Relaxed crystal structures

Zr3RhO (Cmcm), relaxed in HSE06:
{"group": "Cmcm", "cell": {"a": 3.338, "b": 11.164, "c": 8.914}, "sites": [["Zr", "4c", 0, 0.0596, 0.25], ["Zr", "8f", 0, 0.366, 0.0594], ["Rh", "4c", 0, 0.7535, 0.25], ["O", "4a", 0, 0, 0]]}

GeMoO4 (Cmmm), relaxed in HSE06:
{"group": "Cmmm", "cell": {"a": 6.459, "b": 6.637, "c": 5.678}, "sites": [["Ge", "2a", 0, 0, 0], ["Ge", "2d", 0, 0, 0.5], ["Mo", "4l", 0, 0.5, 0.2298], ["O", "4i", 0, 0.2755, 0], ["O", "4j", 0, 0.2935, 0.5], ["O", "8o", 0.192, 0, 0.248]]}
